Relaxed point defects in Zn3BeO4 (Pmn21)

Each is one defect in a periodic cell, named by the atoms that it adds and removes. Nearby atoms may have rearranged, and its site needn't be the most stable one. Unless it was free, the lattice is the bulk crystal's, which may come from another functional.

O in place of one Be atom (Be7O33Zn24, charge -4), loosely relaxed in r2SCAN+rVV10:
64
Lattice="6.144 5.3351 -4.9993 6.144 -5.3351 -4.9993 -6.144 5.3351 -4.9993" pbc="T T T"
O 6.135 4.365 -13.284
Zn 4.562 3.507 -12.536
Zn 7.703 3.513 -12.522
O 3.027 6.307 -10.876
O 6.138 0.607 -10.56
O 1.649 3.455 -10.554
O 4.797 3.684 -10.573
O 7.474 3.68 -10.562
O 1.438 9.092 -10.377
Zn 4.607 1.774 -10.194
Zn 7.672 1.768 -10.194
Zn 1.369 7.1 -10.123
Be 6.134 4.424 -9.995
Zn 3.062 4.544 -9.97
Zn 1.538 1.697 -9.935
Be -0.01 9.753 -9.921
O 0.009 5.84 -9.81
O 6.139 -0.995 -8.365
O 6.129 4.418 -8.393
O 4.211 1.652 -8.3
O 8.06 1.652 -8.296
O 3.084 -0.694 -7.975
O 9.183 -0.694 -7.975
O -1.681 1.58 -7.984
O 1.665 1.58 -7.982
O 3.167 4.634 -8.005
O -1.797 6.993 -7.999
O 1.788 7.002 -7.983
Zn -0.001 5.934 -7.857
Zn 6.135 0.811 -7.835
O -0.009 4.038 -7.833
Zn -0.009 0.79 -7.456
Be 3.055 0.868 -7.53
Be 9.22 0.867 -7.529
Zn -1.712 3.481 -7.457
Zn 1.693 3.483 -7.466
Be 3.106 6.207 -7.479
Zn 4.621 -1.794 -7.426
Zn 7.649 -1.795 -7.415
Zn 4.683 3.421 -7.431
Zn 7.576 3.421 -7.439
O 6.13 2.239 -6.707
O 3.11 0.967 -5.877
O -3.101 6.197 -5.88
O 3.097 6.196 -5.874
O 4.484 -1.869 -5.561
O 6.136 -4.706 -5.493
O -0.003 0.658 -5.509
O -1.402 3.58 -5.444
O 1.39 3.581 -5.449
O 4.693 3.75 -5.371
Zn 4.773 1.745 -5.128
Be -0.005 4.369 -5.066
Zn 3.061 -0.796 -4.968
Zn -1.564 1.708 -4.969
Zn 1.56 1.709 -4.971
Zn 4.598 -3.624 -4.934
Zn -3.018 4.531 -4.926
Zn 3.008 4.525 -4.927
O 2.957 -0.706 -3.006
O -1.668 1.648 -3.024
O 1.659 1.65 -3.026
Zn -0.003 0.756 -2.454
Be 3.027 0.866 -2.485

O in place of one Be atom (Be7O33Zn24, charge +1, atomic moments summing to 0.9 μB), loosely relaxed in r2SCAN+rVV10:
64
Lattice="6.144 5.3351 -4.9993 6.144 -5.3351 -4.9993 -6.144 5.3351 -4.9993" pbc="T T T"
O 6.144 4.375 -13.382
Zn 4.577 3.638 -12.492
Zn 7.711 3.637 -12.493
O 3.085 6.277 -10.881
O 1.733 3.431 -10.661
O 4.816 3.611 -10.55
O 1.37 8.958 -10.561
O 6.144 0.644 -10.514
O 7.472 3.611 -10.55
Zn 1.53 1.658 -10.021
Zn 4.588 1.753 -9.996
Zn 7.701 1.753 -9.996
Be 6.144 4.395 -10.011
Zn 3.156 4.524 -10.023
Zn 1.664 7.154 -9.948
O 0.001 4.687 -9.85
O 6.144 -0.973 -8.371
O 6.144 4.394 -8.378
O 0 4.598 -8.367
O 3.074 -0.615 -8.096
O 9.213 -0.615 -8.096
O -1.694 1.704 -8.053
O 1.693 1.704 -8.053
O 3.07 4.703 -8.069
O 4.457 1.694 -8.015
O 7.83 1.694 -8.015
O -1.723 7.067 -8.016
O 1.723 7.066 -8.016
Zn 4.576 -1.776 -7.551
Zn 7.713 -1.776 -7.552
Zn 6.143 0.804 -7.599
Zn 0 0.804 -7.537
Be 3.073 0.919 -7.515
Be 9.215 0.919 -7.515
Zn -1.607 3.567 -7.544
Zn 1.607 3.567 -7.543
Zn 4.606 3.597 -7.522
Zn 7.682 3.597 -7.523
Be 3.081 6.252 -7.503
Zn 0 6.386 -7.409
O 3.059 0.942 -5.882
O -3.047 6.222 -5.881
O 3.048 6.222 -5.881
O 4.414 -1.903 -5.661
O 0 0.609 -5.584
O -1.345 3.626 -5.601
O 1.347 3.626 -5.6
O 4.776 3.622 -5.562
O 6.144 0.731 -5.375
Zn 4.616 -3.677 -5.02
Zn 2.989 -0.811 -5.024
Zn -1.485 1.74 -5.036
Zn 1.485 1.74 -5.037
Be 0.001 4.407 -5.031
Be 6.144 4.389 -5.011
Zn -3.052 4.481 -5.041
Zn 3.054 4.481 -5.041
Zn 4.48 1.819 -4.949
O 3.073 -0.633 -3.07
O -1.705 1.672 -3.087
O 1.705 1.672 -3.087
Zn 0 0.826 -2.536
Be 3.063 0.917 -2.504
O 0 0.595 -0.574

O in place of one Be atom (Be7O33Zn24, charge -1, atomic moments summing to 0.9 μB), loosely relaxed in r2SCAN+rVV10:
64
Lattice="6.144 5.3351 -4.9993 6.144 -5.3351 -4.9993 -6.144 5.3351 -4.9993" pbc="T T T"
O 6.13 4.366 -13.367
Zn 4.555 3.593 -12.516
Zn 7.724 3.613 -12.53
O 3.072 6.302 -10.883
O 1.654 3.45 -10.62
O 4.788 3.654 -10.572
O 7.448 3.654 -10.587
O 6.137 0.664 -10.498
O 1.39 9.015 -10.524
Zn 4.567 1.792 -10.053
Zn 7.715 1.801 -10.06
Zn 1.512 1.676 -10.008
Be 6.123 4.406 -10.013
Zn 3.08 4.542 -10.027
Zn 1.509 7.072 -10.003
O 0.306 4.811 -9.39
O 6.109 -0.979 -8.404
O 6.142 4.371 -8.371
O 3.085 -0.624 -8.079
O 9.184 -0.639 -8.054
O 4.357 1.73 -8.117
O 7.897 1.719 -8.121
O 3.103 4.691 -8.065
O -1.698 1.644 -8.047
O 1.658 1.663 -8.039
O 0.038 4.378 -8.024
O -1.71 7.021 -8.046
O 1.718 7.05 -8.039
Zn 6.123 0.84 -7.708
Zn -1.666 3.515 -7.572
Zn 7.64 -1.749 -7.496
Zn -0.022 0.785 -7.501
Be 3.057 0.916 -7.529
Be 9.199 0.912 -7.515
Zn 1.708 3.506 -7.458
Zn 7.663 3.548 -7.47
Zn 4.622 3.556 -7.474
Be 3.084 6.241 -7.511
Zn 4.602 -1.748 -7.441
Zn 0.014 6.298 -7.433
O 3.03 0.97 -5.893
O 6.109 1.151 -5.874
O -3.06 6.225 -5.892
O 3.035 6.206 -5.9
O 4.429 -1.871 -5.578
O -1.361 3.627 -5.606
O -0.02 0.635 -5.542
O 1.356 3.619 -5.534
O 4.735 3.679 -5.524
Zn 4.603 -3.651 -5.025
Zn 3 -0.788 -5.03
Zn 1.494 1.741 -4.999
Zn 4.58 1.747 -5.012
Zn -1.532 1.765 -5.015
Be -0.016 4.402 -5.035
Be 6.135 4.399 -5.003
Zn -3.043 4.49 -5.024
Zn 3.041 4.503 -4.997
O 3.031 -0.64 -3.063
O -1.704 1.684 -3.068
O 1.695 1.68 -3.058
Zn -0.01 0.812 -2.533
Be 3.051 0.902 -2.505
O -0.013 0.606 -0.571

O in place of one Be atom (Be7O33Zn24, charge -3, atomic moments summing to 0.9 μB), loosely relaxed in r2SCAN+rVV10:
64
Lattice="6.144 5.3351 -4.9993 6.144 -5.3351 -4.9993 -6.144 5.3351 -4.9993" pbc="T T T"
O 6.136 4.369 -13.297
Zn 4.548 3.552 -12.531
Zn 7.723 3.552 -12.529
O 3.026 6.293 -10.878
O 6.139 0.623 -10.564
O 1.653 3.466 -10.563
O 4.805 3.677 -10.575
O 7.472 3.678 -10.573
O 1.437 9.074 -10.392
Zn 4.588 1.785 -10.174
Zn 7.691 1.786 -10.175
Zn 1.526 1.699 -9.955
Be 6.138 4.401 -9.979
Zn 3.089 4.529 -9.969
Zn 1.419 7.057 -10.05
Be -0.006 9.753 -9.93
O -0.007 5.761 -9.721
O 6.137 -1.017 -8.397
O 4.263 1.676 -8.262
O 8.008 1.674 -8.262
O 6.138 4.336 -8.35
O 3.102 -0.672 -8.011
O 9.169 -0.673 -8.01
O -1.681 1.605 -7.993
O 1.662 1.604 -7.991
O -0.005 4.177 -7.987
O 3.166 4.636 -8.009
O -1.793 7.02 -8.003
O 1.779 7.02 -8.002
Zn 6.134 0.791 -7.861
Zn -0.006 6.055 -7.678
Be 3.063 0.883 -7.532
Be 9.209 0.882 -7.532
Zn -1.67 3.515 -7.517
Zn 1.659 3.513 -7.512
Be 3.112 6.206 -7.49
Zn 4.619 -1.798 -7.436
Zn 7.651 -1.799 -7.431
Zn -0.011 0.785 -7.445
Zn 4.687 3.404 -7.378
Zn 7.59 3.403 -7.379
O 6.136 2.005 -6.478
O 3.103 0.958 -5.879
O -3.096 6.205 -5.883
O 3.085 6.204 -5.883
O 4.482 -1.866 -5.568
O 6.137 -4.714 -5.512
O -0.006 0.641 -5.486
O -1.383 3.585 -5.516
O 1.372 3.585 -5.512
O 4.696 3.737 -5.393
Zn 4.709 1.72 -5.052
Be -0.006 4.363 -5.073
Zn 4.607 -3.632 -4.958
Zn 3.046 -0.805 -4.973
Zn -1.565 1.722 -4.989
Zn 1.553 1.721 -4.984
Zn -3.006 4.518 -4.96
Zn 2.996 4.517 -4.959
O 2.965 -0.698 -3.012
O -1.669 1.646 -3.042
O 1.655 1.645 -3.038
Zn -0.008 0.738 -2.478
Be 3.02 0.87 -2.49

Zn in place of one O atom (Be8O31Zn25, charge +4), loosely relaxed in r2SCAN+rVV10:
64
Lattice="6.144 5.3351 -4.9993 6.144 -5.3351 -4.9993 -6.144 5.3351 -4.9993" pbc="T T T"
O 6.076 4.36 -13.462
Zn 7.693 3.619 -12.637
Zn 4.637 3.466 -12.495
Be 3.073 6.278 -12.493
O 3.045 6.261 -10.908
O 9.099 0.841 -10.749
O 7.516 3.866 -10.682
O 4.781 3.634 -10.582
O 1.456 8.888 -10.606
O 6.191 0.569 -10.53
O 1.39 3.574 -10.457
Zn 7.624 2.108 -10.151
Be 6.097 4.471 -10.058
Be 0.153 9.623 -10.096
Zn 1.469 1.625 -10.041
Zn 4.557 1.787 -10.048
Be 0.006 4.401 -10.002
Zn 3.107 4.531 -10.048
Zn 1.535 7.035 -9.963
Zn 7.782 -0.143 -9.404
O 6.215 -0.994 -8.453
O -0.041 4.341 -8.353
O 6.158 4.362 -8.444
O 7.795 1.605 -8.178
O 9.179 -0.7 -8.12
O 3.112 -0.643 -8.102
O 1.665 1.619 -8.064
O -1.748 1.652 -8.116
O 4.432 1.651 -8.116
O -1.72 6.969 -8.053
O 3.069 4.675 -8.038
O 1.673 7.018 -7.979
Zn 1.591 3.499 -7.902
Zn 4.608 3.536 -7.608
Zn 7.682 3.548 -7.564
Zn -0.02 6.107 -7.553
Zn 4.558 -1.794 -7.534
Zn -0.052 0.786 -7.546
Be 3.07 0.906 -7.548
Zn -1.604 3.536 -7.541
Be 3.014 6.209 -7.47
Zn 7.698 -1.917 -7.365
Zn 6.066 0.862 -7.422
O 3.076 1.004 -5.916
O -3.084 6.263 -5.904
O 5.003 3.456 -5.699
O 4.801 -1.665 -5.609
O -0.1 0.695 -5.588
O -1.45 3.592 -5.574
O 6.176 0.591 -5.531
Zn 3.143 -0.778 -5.063
Zn -3.139 4.525 -5.05
Zn 4.642 -3.465 -5.05
Zn 1.519 1.419 -4.953
Zn 4.636 1.687 -4.996
Zn -1.61 1.732 -4.949
Be -0.536 4.573 -4.901
Zn 4.014 4.768 -4.858
O 3.048 -0.676 -3.113
O 1.664 1.641 -3.068
O -1.761 1.662 -2.98
Zn -0.066 0.749 -2.544
Be 3.066 0.86 -2.53
O -0.095 0.556 -0.579

Zn in place of one O atom (Be8O31Zn25, charge -2), loosely relaxed in r2SCAN+rVV10:
64
Lattice="6.144 5.3351 -4.9993 6.144 -5.3351 -4.9993 -6.144 5.3351 -4.9993" pbc="T T T"
O 6.182 4.4 -13.386
Zn 4.63 3.586 -12.54
Be 3.179 6.342 -12.459
Zn 7.642 3.58 -12.413
O 3.09 0.934 -10.816
O 1.384 3.738 -10.792
O 3.243 6.488 -10.837
O 4.755 3.542 -10.568
O 1.293 8.947 -10.586
O 6.063 0.754 -10.535
O 7.578 3.471 -10.458
Zn 1.503 1.885 -10.18
Zn 3.114 4.622 -10.25
Zn 7.756 1.575 -9.978
Be 6.132 4.209 -10.017
Zn 1.609 7.097 -9.991
Zn 4.5 1.811 -9.888
O 0.024 4.459 -8.53
O 5.996 -0.746 -8.351
O 6.134 4.307 -8.37
O 3.136 4.776 -8.279
O 1.798 1.693 -8.227
O -1.647 1.764 -8.077
O 3.024 -0.65 -7.973
O 7.914 1.711 -8.022
O -1.692 7.015 -8.023
O 1.709 7.055 -8.027
Zn 7.738 -1.794 -7.922
O 9.324 -0.543 -7.933
O 4.439 1.715 -7.945
Zn 1.625 3.659 -7.674
Be 3.105 6.269 -7.582
Zn 4.569 -1.781 -7.532
Zn 0.1 0.914 -7.547
Be 3.047 0.922 -7.479
Zn 4.507 3.639 -7.485
Zn 7.75 3.607 -7.533
Zn 0.021 6.131 -7.538
Zn 6.201 0.953 -7.442
Zn -1.352 3.593 -7.425
Be -3.006 6.183 -7.431
O 3.163 6.266 -5.937
O 3.033 0.87 -5.83
O 0.002 0.257 -5.718
O 4.825 -1.701 -5.604
O 6.153 -4.704 -5.55
O 6.155 0.733 -5.533
Zn 1.02 3.324 -5.494
O 4.797 3.645 -5.544
O -1.616 3.893 -5.469
Be 6.183 -0.866 -5.137
Zn -1.142 1.883 -5.07
Zn 4.649 -3.583 -5.009
Zn 3.14 -0.922 -4.992
Zn 4.549 1.776 -4.996
Zn 3.023 4.446 -5.039
Be 6.125 4.409 -5.006
Zn -3.342 4.582 -4.912
Zn 1.411 1.231 -4.766
Be -0.605 4.838 -4.802
O -1.687 1.712 -3.104
O 3.181 -0.695 -3.035
O 1.719 1.493 -2.837
Zn -0.073 0.766 -2.51

Zn in place of one O atom (Be8O31Zn25, charge -4), loosely relaxed in r2SCAN+rVV10:
64
Lattice="6.144 5.3351 -4.9993 6.144 -5.3351 -4.9993 -6.144 5.3351 -4.9993" pbc="T T T"
O 6.256 4.406 -13.263
Zn 4.632 3.554 -12.645
Be 3.102 6.176 -12.384
Zn 7.834 3.628 -12.291
O 9.153 0.989 -10.718
O 1.24 3.671 -10.668
O 4.68 3.716 -10.67
O 2.975 6.174 -10.737
O 1.336 8.97 -10.541
Zn 4.71 1.803 -10.412
O 7.244 3.463 -10.316
Zn 1.59 1.753 -10.19
Be 5.984 4.386 -9.894
Zn 1.457 7.107 -9.914
Be 0.036 9.768 -9.882
Zn 7.504 1.626 -9.846
Zn 2.97 4.372 -9.824
O 2.836 2.49 -8.96
O 5.307 2.025 -8.442
O 6.033 -1.032 -8.323
O 3.571 0.082 -8.344
Be 3.873 1.578 -8.302
O 0.07 4.21 -8.34
O 6.056 4.505 -8.225
O -1.724 6.967 -8.189
O 9.201 -0.679 -8.04
O 1.614 7.039 -7.954
O -1.667 1.582 -7.91
O 7.948 1.632 -7.92
O 2.989 4.774 -7.831
Zn 7.657 -1.771 -7.576
Zn -0.02 6.027 -7.642
Zn -1.561 3.511 -7.502
Zn 7.593 3.533 -7.542
Zn 4.256 -1.624 -7.413
Zn 6.235 0.688 -7.398
Zn 1.572 3.169 -7.444
Be 2.982 6.293 -7.361
Zn 0.159 0.893 -7.345
Zn 4.541 3.632 -7.339
Zn 2.525 0.775 -6.776
O -3.011 6.142 -6.035
O -0.009 5.811 -5.663
O -1.414 3.547 -5.542
O 6.164 -4.666 -5.443
O 4.729 -1.735 -5.428
O 6.056 0.63 -5.444
O 1.321 3.563 -5.406
O -0.19 0.613 -5.339
Zn 4.301 1.683 -5.298
O 4.796 3.715 -5.349
Zn 2.885 -0.842 -5.084
Be 6.093 -0.988 -4.979
Be -0.067 4.323 -4.976
Zn -3.097 4.48 -4.967
Zn 3.005 4.485 -5.037
Zn 4.593 -3.6 -4.879
Zn 1.472 1.614 -4.908
Zn -1.676 1.733 -4.859
O 3.045 -0.758 -3.111
O 1.673 1.647 -2.973
O -1.79 1.751 -2.89
Be 3.074 0.815 -2.603
Zn -0.097 0.91 -2.429

Zn in place of one O atom (Be8O31Zn25, charge +3, atomic moments summing to 0.6 μB), loosely relaxed in r2SCAN+rVV10:
64
Lattice="6.144 5.3351 -4.9993 6.144 -5.3351 -4.9993 -6.144 5.3351 -4.9993" pbc="T T T"
O 6.077 4.365 -13.434
Zn 7.67 3.573 -12.567
Zn 4.572 3.518 -12.49
O 3.057 0.962 -10.897
O 3.064 6.217 -10.921
O 4.771 3.665 -10.574
O 7.499 3.702 -10.615
O 1.461 8.903 -10.577
O 1.359 3.596 -10.511
Be 0.166 9.637 -10.073
Zn 1.479 1.697 -10.019
Zn 4.576 1.813 -10.048
Zn 7.642 1.91 -10.006
Be 0.006 4.407 -9.993
Zn 3.059 4.503 -10.009
Be 6.139 4.455 -10.034
Zn 1.555 7.034 -9.993
O 6.173 -0.975 -8.457
O 6.145 4.38 -8.416
O -0.016 4.322 -8.338
O 9.12 -0.673 -8.206
O 3.069 -0.653 -8.075
O -1.741 1.646 -8.117
O 4.451 1.634 -8.113
O 1.682 1.654 -8.056
O 7.807 1.672 -8.078
O -1.718 7.006 -8.053
O 3.063 4.655 -8.026
O 1.683 6.998 -8.013
Zn 1.571 3.516 -7.605
Zn 4.611 3.523 -7.592
Zn -0.025 6.12 -7.577
Zn 4.547 -1.789 -7.526
Zn -0.03 0.792 -7.533
Zn 6.133 0.828 -7.467
Be 3.076 0.901 -7.537
Be 9.168 0.925 -7.537
Zn -1.611 3.542 -7.54
Zn 7.683 3.573 -7.543
Be 3.033 6.211 -7.486
Zn 7.682 -1.839 -7.417
O 3.076 0.987 -5.907
O 2.988 6.16 -5.79
O 5.01 3.479 -5.677
O 4.764 -1.632 -5.592
O -0.017 0.695 -5.573
O -1.492 3.599 -5.561
O 0.034 5.881 -5.555
O 6.176 0.6 -5.536
Zn 4.642 -3.432 -5.055
Zn 3.051 -0.774 -5.049
Zn -1.585 1.703 -4.984
Zn 1.542 1.702 -5.033
Zn 4.638 1.688 -5.006
Zn -3.159 4.564 -5.027
Zn 1.685 4.593 -4.982
Be -0.59 4.601 -4.876
Zn 4.084 4.844 -4.815
O 3.055 -0.647 -3.091
O 1.673 1.688 -3.091
O -1.745 1.665 -3.006
Zn -0.027 0.783 -2.555
Be 3.059 0.895 -2.538
O -0.073 0.582 -0.568

Zn in place of one O atom (Be8O31Zn25, charge -1, atomic moments summing to 0.6 μB), loosely relaxed in r2SCAN+rVV10:
64
Lattice="6.144 5.3351 -4.9993 6.144 -5.3351 -4.9993 -6.144 5.3351 -4.9993" pbc="T T T"
O 6.174 4.389 -13.394
Zn 4.592 3.597 -12.573
Be 3.146 6.316 -12.504
Zn 7.658 3.582 -12.444
O 3.212 6.43 -10.875
O 3.081 0.922 -10.813
O 1.4 3.718 -10.705
O 4.746 3.552 -10.597
O 1.305 8.936 -10.589
O 6.061 0.766 -10.541
O 7.565 3.511 -10.489
Zn 3.121 4.607 -10.189
Zn 1.513 1.852 -10.104
Zn 7.737 1.622 -9.988
Be 6.121 4.229 -10.044
Zn 1.607 7.085 -10
Zn 4.498 1.822 -9.911
O 6.044 -0.774 -8.371
O 6.152 4.348 -8.395
O 0.069 4.408 -8.425
O 3.17 4.792 -8.242
O 9.258 -0.576 -8.074
O -1.658 1.747 -8.084
O 1.781 1.734 -8.147
O 3.041 -0.636 -8.004
O 4.448 1.708 -7.966
O 7.893 1.714 -8.031
O -1.689 7.014 -8.025
O 1.714 7.054 -8.04
Zn 7.711 -1.779 -7.737
Zn 0.079 0.884 -7.584
Zn 1.706 3.677 -7.555
Be 3.111 6.296 -7.573
Zn 4.582 -1.754 -7.507
Be 3.058 0.926 -7.471
Zn -1.436 3.597 -7.481
Zn 4.564 3.629 -7.504
Zn 7.734 3.604 -7.536
Zn 0.02 6.149 -7.541
Zn 6.194 0.936 -7.425
Be -3.011 6.21 -7.435
O 3.15 6.307 -5.933
O 3.057 0.858 -5.831
O -0.038 0.295 -5.738
O 6.17 -4.711 -5.559
O 4.847 -1.699 -5.568
O 4.798 3.636 -5.555
O 6.159 0.697 -5.504
O -1.552 3.856 -5.513
Zn 0.966 3.297 -5.408
Zn 3.008 4.46 -5.163
Be 6.201 -0.886 -5.058
Zn -1.204 1.832 -5.066
Zn 4.663 -3.593 -5.019
Zn 3.14 -0.931 -5.009
Zn 4.563 1.767 -4.996
Be 6.131 4.401 -5.013
Zn -3.299 4.544 -4.945
Zn 1.425 1.2 -4.8
Be -0.605 4.857 -4.807
O 3.14 -0.664 -3.053
O -1.691 1.745 -3.099
O 1.734 1.567 -2.871
Zn -0.059 0.803 -2.517

Be in place of one O atom (Be9O31Zn24, charge +2), loosely relaxed in r2SCAN+rVV10:
64
Lattice="6.144 5.3351 -4.9993 6.144 -5.3351 -4.9993 -6.144 5.3351 -4.9993" pbc="T T T"
O 6.232 4.566 -13.327
Zn 4.832 3.369 -12.949
Zn 7.759 3.624 -12.538
Be 3.914 4.9 -11.455
O 9.263 1.012 -10.811
O 3.224 6.15 -10.829
O 4.688 3.814 -10.672
O 1.336 3.605 -10.609
O 7.444 3.663 -10.571
O 6.134 0.697 -10.541
O 1.409 8.97 -10.522
Zn 1.51 1.706 -10.024
Zn 4.571 1.778 -10.049
Zn 7.678 1.769 -10.019
Zn 1.58 7.1 -10.004
Be 0.069 9.808 -9.993
Be 6.103 4.168 -9.939
Zn 2.671 4.482 -9.611
O 6.182 -0.917 -8.351
O 0.069 4.368 -8.394
O 6.1 4.352 -8.395
O 3.118 -0.607 -8.075
O 1.716 1.73 -8.084
O 4.448 1.75 -8.073
O -1.662 6.894 -8.111
O -1.678 1.734 -8.041
O 7.856 1.729 -8.034
O 1.741 7.051 -8.04
O 9.388 -0.64 -7.879
O 3.079 4.698 -7.83
Zn 7.715 -1.803 -7.577
Be 9.216 1.088 -7.604
Zn 4.618 -1.758 -7.542
Zn 6.135 0.836 -7.538
Be 3.067 0.941 -7.539
Zn -1.528 3.639 -7.522
Zn 7.687 3.627 -7.482
Zn 0.073 6.104 -7.51
Be 3.121 6.313 -7.454
Zn 1.5 3.528 -7.361
Zn 4.617 3.57 -7.386
Zn 0.064 0.94 -7.279
O 2.987 0.963 -5.898
O -3.076 6.298 -5.919
O 4.756 -1.663 -5.566
O 6.218 0.643 -5.57
O -1.331 3.661 -5.556
O 4.81 3.612 -5.404
O 1.415 3.683 -5.436
Zn 4.601 1.633 -5.104
Zn -1.206 1.73 -5.084
Zn 1.319 1.668 -5.11
Zn 4.709 -3.541 -4.998
Be 6.119 -0.927 -5.04
Zn 3.049 -0.809 -5.042
Zn -3.012 4.534 -5.037
Be 0.012 4.454 -4.975
Zn 3.107 4.556 -5.037
O 3.056 -0.662 -3.082
O -1.684 1.701 -3.123
O 1.724 1.676 -3.145
Zn 0.012 0.84 -2.582
Be 3.061 0.891 -2.555
O 0.006 0.626 -0.632

Be in place of one O atom (Be9O31Zn24, charge +4), loosely relaxed in r2SCAN+rVV10:
64
Lattice="6.144 5.3351 -4.9993 6.144 -5.3351 -4.9993 -6.144 5.3351 -4.9993" pbc="T T T"
O 6.172 4.327 -13.362
Zn 4.654 3.52 -12.502
Zn 7.776 3.61 -12.528
O 3.291 6.432 -10.793
O 9.158 0.911 -10.721
O 1.341 3.616 -10.612
O 7.501 3.662 -10.567
O 1.39 8.98 -10.594
O 4.773 3.668 -10.544
Zn 3.002 4.47 -10.31
Zn 1.6 1.736 -10.055
Be 6.161 4.335 -10.065
Zn 4.603 1.765 -10.031
Zn 7.587 1.757 -9.975
Zn 1.588 7.126 -9.983
Be 0.072 9.706 -9.986
Zn 4.593 6.035 -9.222
O 6.139 -0.939 -8.484
O 0.092 4.483 -8.411
O 6.11 4.586 -8.442
O 3.115 -0.587 -8.123
O 4.494 1.728 -8.076
O 1.773 1.765 -8.067
O 3.209 4.808 -8.149
O -1.681 7.026 -8.088
O 7.874 1.739 -8.024
O 1.782 7.064 -8.008
O 9.257 -0.59 -7.945
O -1.636 1.807 -7.879
Zn 1.704 3.643 -7.938
Zn 0.125 0.792 -7.742
Zn -1.543 3.844 -7.705
Zn 7.672 -1.713 -7.608
Zn 7.668 3.631 -7.552
Zn 0.054 6.25 -7.56
Zn 4.605 -1.686 -7.513
Zn 6.174 0.838 -7.542
Be 3.132 0.961 -7.546
Be 9.206 0.989 -7.506
Zn 4.657 3.576 -7.511
Be 3.055 6.319 -7.33
Be -1.464 1.949 -6.181
O 3.061 1.004 -5.906
O -3.041 6.252 -5.923
O -0.202 0.868 -5.682
O -1.331 3.49 -5.698
O 6.24 0.671 -5.596
O 4.848 3.611 -5.573
O -0.03 5.926 -5.609
O 4.786 -1.624 -5.526
O 6.136 -4.683 -5.373
Be 6.163 -0.856 -5.058
Zn 3.071 -0.807 -5.099
Zn -3.067 4.469 -5.082
Zn 4.618 -3.475 -5.023
Zn 1.484 1.457 -4.968
Zn 4.671 1.714 -5.043
Be -0.369 4.535 -4.984
Zn 3.477 4.66 -4.825
O 2.999 -0.569 -3.143
O 1.717 1.755 -3.097
O -1.636 1.733 -2.67
Be 3.102 0.956 -2.556
Zn 0.161 0.895 -2.28

Be in place of one O atom (Be9O31Zn24, charge -2), loosely relaxed in r2SCAN+rVV10:
64
Lattice="6.144 5.3351 -4.9993 6.144 -5.3351 -4.9993 -6.144 5.3351 -4.9993" pbc="T T T"
O 6.17 4.449 -13.379
Zn 4.593 3.642 -12.576
Zn 7.664 3.604 -12.47
O 3.056 0.964 -10.873
O 3.166 6.26 -10.87
O 1.334 3.654 -10.68
O 4.773 3.647 -10.599
O 6.174 0.939 -10.486
O 7.63 3.478 -10.509
O 1.375 8.933 -10.533
Zn 1.469 1.791 -10.072
Zn 3.029 4.471 -10.076
Zn 4.499 1.875 -9.984
Be 6.232 4.231 -10.022
Zn 1.617 7.051 -9.977
Zn 7.867 1.677 -9.911
O 0.043 4.466 -8.45
O 6.144 4.265 -8.375
O 6.075 -0.762 -8.311
O -1.778 1.632 -8.192
O 1.8 1.662 -8.167
O 9.176 -0.653 -8.113
O 3.012 4.636 -8.133
O 3.101 -0.681 -8.042
O 4.445 1.706 -8.034
O 7.869 1.697 -7.964
O -1.674 7.04 -8.01
O 1.722 7.04 -8.019
Zn 7.651 -1.802 -7.671
Zn -1.481 3.508 -7.686
Zn 4.61 -1.855 -7.549
Be 3.087 0.904 -7.516
Be 9.229 0.885 -7.516
Zn 0.021 0.975 -7.472
Zn 4.538 3.61 -7.472
Zn 7.736 3.595 -7.496
Be -3.027 6.238 -7.499
Zn 0.024 6.153 -7.492
Be 3.04 6.166 -7.52
Zn 6.146 0.962 -7.4
Zn 1.496 3.511 -7.365
O 3.071 0.941 -5.881
O 3.075 6.077 -5.898
Be -0.171 3.157 -5.804
O 4.78 -1.732 -5.572
O 0.241 0.293 -5.646
O -1.317 4.168 -5.62
O 6.157 0.682 -5.502
O 4.786 3.622 -5.528
Zn 4.621 -3.691 -5.125
Be 6.156 -0.907 -5.067
Zn 1.468 1.875 -5.059
Zn 2.798 4.231 -5.136
Zn 3.081 -0.805 -5.04
Zn -1.268 1.48 -5.019
Zn 4.588 1.757 -4.972
Be 6.137 4.406 -5.001
Zn -3.171 4.563 -4.995
Be -0.354 5.01 -4.748
O 3.126 -0.663 -3.057
O -1.731 1.59 -3.035
O 1.751 1.614 -3.044
Zn 0.038 0.77 -2.619
O 0.031 0.583 -0.641
